Relaxed point defects in SnMg4Ge11Se24 (P312)

Each is one defect in a periodic cell, named by the atoms that it adds and removes. Nearby atoms may have rearranged, and its site needn't be the most stable one. Unless it was free, the lattice is the bulk crystal's, which may come from another functional.

Mg in place of one Sn atom (Ge33Mg13Se72Sn2, charge +2), relaxed in r2SCAN+rVV10:
120
Lattice="9.7212 5.6125 0 0 11.2251 0 0 0 26.5506" pbc="T T T"
Mg 0.015 3.678 0.001
Mg 3.189 9.386 -0.001
Mg 0.001 11.222 -0.001
Sn 6.479 11.225 0.003
Ge 6.526 7.511 1.235
Ge 3.235 13.07 1.225
Ge 9.684 13.128 1.223
Se 5.317 9.464 1.741
Se 8.595 11.105 1.732
Se 5.523 13.088 1.744
Se 2.131 3.846 1.768
Se 5.347 5.548 1.764
Se 2.249 7.443 1.761
Se 8.772 7.444 1.763
Se 2.093 11.144 1.777
Se 8.571 15.072 1.769
Se 0.937 5.53 4.946
Se 7.418 5.533 4.946
Se 1.052 2.058 4.956
Se 4.509 3.672 4.953
Se 4.292 7.668 4.954
Se 1.268 9.288 4.952
Se 7.746 9.29 4.968
Se 4.183 11.142 4.958
Se 7.531 13.276 4.96
Ge 3.239 5.609 5.45
Ge 9.718 5.611 5.455
Ge 6.48 11.222 5.473
Mg 0.008 7.484 6.646
Ge 6.473 3.746 6.655
Mg 6.492 7.483 6.652
Ge 3.229 9.363 6.656
Ge 9.71 9.353 6.661
Mg 3.247 13.095 6.653
Ge 0 0.002 7.844
Ge 3.244 5.619 7.845
Ge 6.484 11.232 7.868
Se 2.002 3.671 8.349
Se 5.555 5.491 8.346
Se 2.159 7.655 8.341
Se 8.639 7.652 8.35
Se 2.312 11.104 8.35
Se 5.394 13.27 8.35
Se 8.481 14.889 8.346
Se 5.241 9.281 8.354
Se 8.799 11.102 8.354
Se 0.939 1.784 11.57
Se 4.29 3.92 11.583
Se 1.263 5.545 11.581
Se 7.744 5.541 11.58
Se 4.183 7.396 11.569
Se 1.054 9.535 11.58
Se 7.534 9.535 11.583
Se 4.504 11.156 11.582
Se 7.42 13.013 11.571
Ge 6.48 7.478 12.089
Ge 3.236 13.089 12.088
Ge 9.718 13.095 12.082
Mg 0.007 3.739 13.276
Ge 3.233 5.613 13.279
Ge 9.706 5.617 13.28
Mg 3.253 9.348 13.276
Ge 6.472 11.224 13.28
Mg 6.487 14.965 13.277
Ge 3.237 1.875 14.47
Ge 0.003 7.492 14.464
Ge 6.485 7.489 14.465
Se 2.16 3.908 14.982
Se 5.24 5.545 14.974
Se 2.311 7.357 14.974
Se 8.793 7.36 14.978
Se 5.405 9.521 14.983
Se 1.998 11.154 14.976
Se 8.481 11.162 14.974
Se 5.547 12.97 14.975
Se 8.643 15.135 14.982
Se 1.061 2.056 18.207
Se 4.501 3.665 18.194
Se 0.929 5.533 18.198
Se 7.416 5.533 18.197
Se 4.296 7.667 18.2
Se 1.258 9.284 18.202
Se 7.74 9.282 18.203
Se 4.174 11.144 18.205
Se 7.536 13.277 18.207
Ge 3.236 5.606 18.679
Ge 9.718 5.612 18.705
Ge 6.477 11.219 18.705
Ge 6.469 3.749 19.89
Mg 0.003 7.481 19.898
Mg 6.486 7.477 19.895
Ge 3.224 9.356 19.895
Ge 9.709 9.354 19.897
Mg 3.244 13.091 19.901
Ge 3.241 5.617 21.076
Ge 9.72 5.619 21.096
Ge 6.479 11.229 21.101
Se 1.996 3.679 21.594
Se 5.549 5.484 21.58
Se 2.161 7.649 21.587
Se 8.634 7.653 21.597
Se 5.234 9.284 21.602
Se 2.312 11.092 21.597
Se 8.793 11.095 21.594
Se 5.397 13.268 21.595
Se 8.472 14.9 21.598
Se 0.959 1.873 24.774
Se 4.391 3.843 24.806
Se 1.159 5.507 24.797
Se 7.66 5.514 24.792
Se 4.184 7.508 24.805
Se 7.586 9.435 24.784
Se 1.111 9.456 24.767
Se 4.405 11.159 24.785
Se 7.461 13.075 24.77
Ge 3.2 1.881 25.32
Ge 6.48 7.43 25.313
Ge 0.024 7.496 25.313
Sn 3.242 5.616 26.543
Mg 6.541 14.988 26.54

Mg in place of one Se atom (Ge33Mg13Se71Sn3, charge +1, atomic moments summing to 0.7 μB), loosely relaxed in r2SCAN+rVV10:
120
Lattice="9.7212 5.6125 0 0 11.2251 0 0 0 26.5506" pbc="T T T"
Mg 0.005 3.672 0.007
Sn 3.243 5.542 0.007
Mg 3.246 9.281 0.004
Sn 0.003 11.154 0.011
Sn 6.481 11.155 0.01
Mg 6.484 14.896 0.023
Ge 6.479 7.424 1.194
Ge 3.239 13.034 1.193
Ge 9.72 13.04 1.198
Se 2.103 3.782 1.785
Se 5.335 5.451 1.777
Se 2.279 7.38 1.773
Se 8.758 7.381 1.775
Se 5.343 9.397 1.785
Se 2.098 11.058 1.773
Se 8.578 11.063 1.773
Se 5.516 12.99 1.779
Se 8.587 15.011 1.794
Se 1.086 2.088 4.977
Se 4.532 3.699 4.977
Se 0.961 5.569 4.983
Se 7.442 5.567 4.975
Se 4.331 7.694 4.973
Se 1.292 9.313 4.99
Se 7.772 9.313 4.981
Se 4.207 11.182 4.964
Se 7.572 13.314 4.985
Ge 0.025 0.032 5.48
Ge 3.268 5.639 5.478
Ge 6.511 11.256 5.48
Ge 3.281 9.398 6.648
Mg 3.283 1.906 6.65
Ge 0.02 3.78 6.663
Ge 6.505 3.783 6.662
Mg 0.041 7.522 6.674
Mg 6.52 7.52 6.66
Ge 0.027 0.051 7.853
Ge 3.284 5.649 7.852
Ge 6.514 11.27 7.853
Se 2.347 11.147 8.341
Se 2.038 3.695 8.352
Se 5.598 5.531 8.363
Se 2.208 7.692 8.358
Se 8.661 7.698 8.365
Se 5.28 9.314 8.354
Se 8.829 11.145 8.368
Se 5.429 13.306 8.356
Se 8.515 14.934 8.374
Se 1.42 5.687 11.405
Se 1.175 9.458 11.381
Se 0.956 1.811 11.474
Se 4.325 3.96 11.497
Se 4.484 7.53 11.536
Se 4.451 11.218 11.457
Se 7.429 13.058 11.522
Se 7.787 5.631 11.606
Se 7.576 9.585 11.587
Ge 0.006 7.487 12.035
Ge 3.241 1.937 12.065
Ge 6.687 7.566 12.521
Mg 0.168 3.967 12.925
Ge 0.191 11.033 12.934
Ge 3.442 5.899 13.028
Ge 6.354 11.217 13.141
Mg 6.484 3.784 13.222
Mg 3.31 9.381 13.212
Ge 3.2 1.848 14.441
Ge 0.093 7.546 14.412
Se 5.197 5.589 14.844
Se 8.672 15.203 14.839
Se 1.94 3.783 14.93
Se 2.393 7.379 14.878
Se 5.369 9.59 14.876
Se 1.907 11.143 14.855
Se 8.566 11.174 14.871
Se 5.53 12.999 14.906
Ge 6.735 7.54 14.979
Mg 9.674 9.414 16.64
Se 0.998 1.884 18.119
Se 4.386 3.584 18.142
Se 7.534 9.196 18.113
Se 4.029 11.105 18.135
Se 7.296 5.452 18.16
Se 0.874 5.616 18.204
Se 4.249 7.591 18.173
Se 1.125 9.16 18.161
Se 7.444 13.208 18.156
Ge 6.337 11.177 18.623
Ge 3.184 5.536 18.669
Ge 9.593 16.719 18.654
Ge 3.122 9.278 19.833
Mg 6.382 7.361 19.904
Mg 3.146 13.033 19.881
Mg 9.583 13.039 19.944
Ge 6.356 14.877 19.899
Ge 9.61 9.277 20.145
Ge 6.368 11.15 21.008
Ge 9.605 16.764 21.036
Ge 3.143 5.532 21.05
Se 5.131 9.207 21.525
Se 2.199 11.019 21.525
Se 5.284 13.178 21.548
Se 5.451 5.408 21.57
Se 8.462 7.509 21.646
Se 2.069 7.572 21.552
Se 8.372 14.817 21.573
Se 1.992 3.567 21.655
Se 8.634 11.116 21.659
Se 0.956 1.801 24.781
Se 4.366 3.778 24.801
Se 1.164 5.462 24.79
Se 7.644 5.451 24.801
Se 4.199 7.414 24.777
Se 1.12 9.391 24.793
Se 7.601 9.392 24.797
Se 4.405 11.069 24.784
Se 7.433 13.036 24.795
Ge 6.474 7.407 25.377
Ge 3.233 13.02 25.375
Ge 9.711 13.023 25.382
